Trigonal Y3Si2Br from first principles

This crystal was modelled from Y3Si2I (P-3m1; itself a randomly generated crystal) by replacing I by Br.

How was it computed?
We optimised the atoms and lattice with plane-wave PBEsol in GPAW, keeping the symmetry. We then ran r2SCAN (VASP) on the result. For comparison we relaxed it with the machine-learned potential PET-OMAD-S.

Computing times, on virtual CPUs of a shared server
Method | k-points | One run
PBEsol (GPAW) | 11×11×4 | 2.9 min on 2 CPUs
r2SCAN (VASP) | 11×11×4 | not given
PET-OMAD-S | n/a | under 1 s on 1 CPU
One run is the wall time to compute the 6-atom cell from scratch, at fixed geometry with those k-points, plus any analysis of its bands, orbitals and charges, which differs between methods.

The density of states is a broadened average over interpolated bands, and can be 20% or more from the value at the Fermi level itself. The formation energy's elemental references include the Br2 molecule. The k-mesh alone can make changes of about 3% in the density of states, so its trend here is hardly resolved.

Where are the atoms?
The crystal is trigonal (P-3m1). Its primitive cell in extended XYZ format, in Å:
6
Lattice="4.0888 0 0 -2.0444 3.541 0 0 0 10.2444" pbc="T T T"
Si 2.044 1.18 6.8
Si 0 2.361 3.445
Y 0 2.361 8.24
Y 0 0 5.122
Y 2.044 1.18 2.005
Br 0 0 0

What does the calculation predict?
Property | PBEsol | PET-OMAD-S | r2SCAN
Formation energy (eV/atom) | −0.983 | −0.984 | n/a
Volume per atom (Å³) | 24.72 | 24.83 | n/a
Bulk modulus (GPa) | n/a | 44 | n/a
Density of states at E_F (states/eV per atom) | 0.33 | n/a | 0.26

It has no band gap in PBEsol, and the states at the Fermi level are mainly Y d and Si p.

What is known of its stability?
At 0 K, PET-OMAD-S finds no imaginary vibration in a supercell of 24 atoms.